Relaxed surfaces of YSb3S6 (P21/m)

Miller indices refer to the conventional cell with roughly a = 11.2 Å, b = 3.9 Å, c = 11.2 Å, beta = 90.5°. A slab's termination, or an adsorbate's site, needn't be the most stable one. Unless it was free, the lattice is the bulk crystal's, which may come from another functional.

A (20-1) slab (36 S, 18 Sb and 6 Y atoms), relaxed in r2SCAN+rVV10 with the first 22 atoms held:
60
Lattice="3.8225 0 0 0 25.0181 0 0 0 29.7702" pbc="T T F"
S 0.956 15.975 12.245
S 2.867 18.948 12.588
Y 0.956 10.795 13.3
S 2.867 12.783 13.594
Sb 0.956 6.539 13.748
S 2.867 8.908 13.749
S 2.867 4.861 14.001
S 0.956 23.652 13.958
Sb 0.956 20.478 14.146
Sb 2.867 17.009 14.187
S 2.867 1.506 14.292
S 0.956 18.303 15.479
Sb 0.956 2.799 15.583
Sb 2.867 24.348 15.624
S 0.956 14.947 15.769
S 2.867 21.175 15.813
S 0.956 10.901 16.022
Sb 2.867 13.269 16.022
S 0.956 7.026 16.176
Y 2.867 9.013 16.47
S 0.956 0.861 17.183
S 2.867 3.834 17.525
S 2.867 9.389 7.615
S 2.867 2.922 8.545
Y 0.956 1.02 8.789
Sb 0.956 21.686 8.775
S 2.867 24.182 8.81
S 0.956 13.725 8.898
S 2.867 20.04 8.879
Sb 2.867 7.537 9.126
Sb 0.956 10.787 9.171
S 2.867 16.618 9.294
S 0.956 8.518 10.54
Sb 2.867 14.346 10.488
Sb 0.956 17.83 10.62
S 0.956 5.196 10.664
S 2.867 11.265 10.922
Sb 2.867 3.566 10.987
S 0.956 22.197 11.181
S 0.956 1.085 11.346
Y 2.867 24.147 11.641
Y 0.956 20.679 18.129
S 2.867 18.723 18.424
S 2.867 22.63 18.589
S 0.956 8.544 18.848
Sb 0.956 16.243 18.783
S 2.867 14.612 19.106
Sb 2.867 1.978 19.15
S 2.867 11.29 19.231
Sb 0.956 5.462 19.283
S 0.956 3.19 20.476
Sb 2.867 9.021 20.6
Sb 0.956 12.271 20.644
S 2.867 6.083 20.872
S 0.956 24.786 20.891
Y 2.867 18.789 20.981
S 0.956 20.644 20.961
Sb 2.867 23.14 20.995
S 0.956 16.886 21.225
S 0.956 10.42 22.156

A (10-1) slab (24 S, 12 Sb and 4 Y atoms), relaxed in r2SCAN+rVV10 with the first 20 atoms held:
40
Lattice="3.8225 0 0 0 15.9 0 0 0 31.8323" pbc="T T F"
S 0.956 12.763 12.365
S 2.867 9.31 12.656
Y 2.867 14.561 13.262
S 0.956 0.594 13.421
Sb 2.867 6.97 13.574
Sb 2.867 2.845 14.157
S 0.956 4.519 14.438
Sb 0.956 10.28 14.613
S 0.956 7.799 15.204
S 0.956 13.356 15.419
S 2.867 10.425 16.413
S 2.867 0.082 16.628
Sb 2.867 13.501 17.219
S 2.867 3.362 17.394
Sb 0.956 5.036 17.675
Sb 0.956 0.911 18.258
S 2.867 7.287 18.411
Y 0.956 9.22 18.571
S 0.956 14.471 19.176
S 2.867 11.018 19.467
S 2.867 7.704 8.696
S 0.956 3.395 8.807
S 2.867 11.288 9.53
Sb 2.867 4.863 9.809
Sb 0.956 12.884 9.897
Sb 0.956 8.519 10.184
S 2.867 15.393 10.534
Y 0.956 1.297 10.799
S 0.956 6.364 11.493
S 2.867 3.086 11.682
S 0.956 4.795 20.15
S 2.867 1.517 20.34
Y 2.867 6.584 21.033
S 0.956 8.388 21.299
Sb 2.867 15.262 21.648
Sb 2.867 10.897 21.935
Sb 0.956 3.018 22.023
S 0.956 12.493 22.302
S 2.867 4.486 23.025
S 0.956 0.178 23.137

A (201) slab (36 S, 18 Sb and 6 Y atoms), relaxed in r2SCAN+rVV10 with the first 38 atoms held:
60
Lattice="3.8225 0 0 0 24.5597 0 0 0 32.8204" pbc="T T F"
Sb 0.956 6.196 12.279
Sb 0.956 10.536 12.297
S 2.867 4.388 12.551
S 2.867 8.372 12.601
S 2.867 12.29 12.727
S 0.956 18.411 12.68
Y 2.867 0.745 12.839
S 2.867 15.375 13.128
Sb 0.956 21.646 13.21
Sb 2.867 17.616 14.18
S 0.956 23.887 14.262
Y 0.956 13.957 14.551
S 0.956 2.412 14.662
S 2.867 20.851 14.71
S 0.956 6.33 14.789
S 0.956 10.314 14.838
Sb 2.867 4.167 15.093
Sb 2.867 8.506 15.111
S 0.956 16.208 16.084
S 2.867 13.196 16.336
Sb 0.956 0.678 17.327
Sb 0.956 20.898 17.308
S 2.867 19.09 17.581
S 2.867 23.074 17.631
S 0.956 8.553 17.709
S 2.867 2.432 17.757
Y 2.867 15.447 17.868
S 2.867 5.517 18.157
Sb 0.956 11.788 18.24
Sb 2.867 7.759 19.209
S 0.956 14.029 19.292
Y 0.956 4.099 19.581
S 2.867 10.993 19.74
S 0.956 17.114 19.692
S 0.956 21.032 19.818
S 0.956 0.456 19.868
Sb 2.867 18.869 20.122
Sb 2.867 23.208 20.141
S 0.956 3.543 7.11
S 2.867 0.461 7.967
Sb 2.867 2.878 8.573
Y 0.956 24.173 9.682
S 0.956 1.694 11.155
S 2.867 23.063 11.207
S 0.956 6.354 21.094
S 2.867 3.264 21.243
Sb 0.956 11.193 22.354
Sb 0.956 15.754 22.447
S 2.867 9.294 22.571
S 2.867 13.234 22.648
Y 2.867 5.383 22.862
S 2.867 17.367 22.87
Sb 0.956 1.718 23.359
S 0.956 4.023 24.237
S 2.867 0.857 24.723
S 0.956 7.18 24.784
S 0.956 11.236 24.855
Sb 2.867 8.888 24.987
S 0.956 15.206 24.957
Sb 2.867 13.386 25.08
